Relaxed crystal structures

PbTe3 (P4/mmm), relaxed in r2SCAN+rVV10:
{"group": "P4/mmm", "cell": {"a": 4.534, "c": 6.442}, "sites": [["Pb", "1a", 0, 0, 0], ["Te", "1b", 0, 0, 0.5], ["Te", "1c", 0.5, 0.5, 0], ["Te", "1d", 0.5, 0.5, 0.5]]}

CaY3Te4 (Pm-3m), relaxed in PBEsol:
{"group": "Pm-3m", "cell": {"a": 6.111}, "sites": [["Ca", "1a", 0, 0, 0], ["Y", "3c", 0, 0.5, 0.5], ["Te", "1b", 0.5, 0.5, 0.5], ["Te", "3d", 0.5, 0, 0]]}

SrLa3Te4 (Pm-3m), relaxed in r2SCAN+rVV10:
{"group": "Pm-3m", "cell": {"a": 6.496}, "sites": [["Sr", "1a", 0, 0, 0], ["La", "3c", 0, 0.5, 0.5], ["Te", "1b", 0.5, 0.5, 0.5], ["Te", "3d", 0.5, 0, 0]]}

Ca2Y3Te4Cl2 (P-3m1), relaxed in r2SCAN+rVV10:
{"group": "P-3m1", "cell": {"a": 4.346, "c": 19.211}, "sites": [["Y", "1a", 0, 0, 0], ["Te", "2d", "1/3", "2/3", 0.0914], ["Y", "2d", "2/3", "1/3", 0.181], ["Te", "2c", 0, 0, 0.2774], ["Ca", "2d", "1/3", "2/3", 0.3765], ["Cl", "2d", "2/3", "1/3", 0.4384]]}

Ca2Y3Te4F2 (P-3m1), relaxed in r2SCAN+rVV10:
{"group": "P-3m1", "cell": {"a": 4.227, "c": 17.945}, "sites": [["Y", "1a", 0, 0, 0], ["Te", "2d", "1/3", "2/3", 0.1019], ["Y", "2d", "2/3", "1/3", 0.2025], ["Te", "2c", 0, 0, 0.3085], ["Ca", "2d", "1/3", "2/3", 0.4177], ["F", "2d", "2/3", "1/3", 0.4578]]}

Ca2Y4Te5Cl2 (R-3m), relaxed in r2SCAN+rVV10:
{"group": "R-3m", "cell": {"a": 4.37, "c": 67.441}, "sites": [["Te", "3a", 0, 0, 0], ["Y", "6c", 0, 0, 0.3608], ["Te", "6c", 0, 0, 0.2813], ["Y", "6c", 0, 0, 0.0766], ["Te", "6c", 0, 0, 0.4377], ["Ca", "6c", 0, 0, 0.2008], ["Cl", "6c", 0, 0, 0.1497]]}

CaY3Te3I2 (P3m1), relaxed in r2SCAN+rVV10:
{"group": "P3m1", "cell": {"a": 4.356, "c": 17.69}, "sites": [["I", "1a", 0, 0, 0], ["Y", "1b", "1/3", "2/3", 0.107], ["Te", "1c", "2/3", "1/3", 0.2008], ["Y", "1a", 0, 0, 0.2976], ["Te", "1b", "1/3", "2/3", 0.3984], ["Y", "1c", "2/3", "1/3", 0.4967], ["Te", "1a", 0, 0, 0.6001], ["Ca", "1b", "1/3", "2/3", 0.7051], ["I", "1c", "2/3", "1/3", 0.8083]]}

SrY3Te3I2 (P3m1), relaxed in r2SCAN+rVV10:
{"group": "P3m1", "cell": {"a": 4.408, "c": 17.836}, "sites": [["I", "1a", 0, 0, 0], ["Y", "1b", "1/3", "2/3", 0.1048], ["Te", "1c", "2/3", "1/3", 0.1962], ["Y", "1a", 0, 0, 0.2901], ["Te", "1b", "1/3", "2/3", 0.3895], ["Y", "1c", "2/3", "1/3", 0.4867], ["Te", "1a", 0, 0, 0.5862], ["Sr", "1b", "1/3", "2/3", 0.6999], ["I", "1c", "2/3", "1/3", 0.8115]]}

Ba2Y3Te4F2 (P-3m1), relaxed in r2SCAN+rVV10:
{"group": "P-3m1", "cell": {"a": 4.423, "c": 18.446}, "sites": [["Y", "1a", 0, 0, 0], ["Te", "2d", "1/3", "2/3", 0.0932], ["Y", "2d", "2/3", "1/3", 0.1857], ["Te", "2c", 0, 0, 0.2815], ["Ba", "2d", "1/3", "2/3", 0.4047], ["F", "2d", "2/3", "1/3", 0.4525]]}

CaY3Te3I2 (R3m), relaxed in r2SCAN+rVV10:
{"group": "R3m", "cell": {"a": 4.306, "c": 54.265}, "sites": [["I", "3a", 0, 0, 0], ["Y", "3a", 0, 0, 0.3687], ["Te", "3a", 0, 0, 0.7332], ["Y", "3a", 0, 0, 0.0981], ["Te", "3a", 0, 0, 0.4669], ["Y", "3a", 0, 0, 0.1679], ["Te", "3a", 0, 0, 0.8683], ["Ca", "3a", 0, 0, 0.5694], ["I", "3a", 0, 0, 0.2702]]}

CaY3Te3I2 (P3m1), relaxed in r2SCAN+rVV10:
{"group": "P3m1", "cell": {"a": 4.358, "c": 35.491}, "sites": [["I", "1a", 0, 0, 0], ["Ca", "1b", "1/3", "2/3", 0.0514], ["Te", "1c", "2/3", "1/3", 0.1039], ["Y", "1a", 0, 0, 0.1568], ["Te", "1b", "1/3", "2/3", 0.2036], ["Y", "1c", "2/3", "1/3", 0.2506], ["Te", "1a", 0, 0, 0.3043], ["Y", "1c", "2/3", "1/3", 0.3581], ["Te", "1b", "1/3", "2/3", 0.4051], ["Y", "1a", 0, 0, 0.4519], ["Te", "1c", "2/3", "1/3", 0.5048], ["Ca", "1b", "1/3", "2/3", 0.5573], ["I", "1a", 0, 0, 0.6087], ["I", "1c", "2/3", "1/3", 0.7046], ["Y", "1b", "1/3", "2/3", 0.7583], ["Te", "1a", 0, 0, 0.8041], ["Y", "1c", "2/3", "1/3", 0.8498], ["I", "1b", "1/3", "2/3", 0.9035]]}
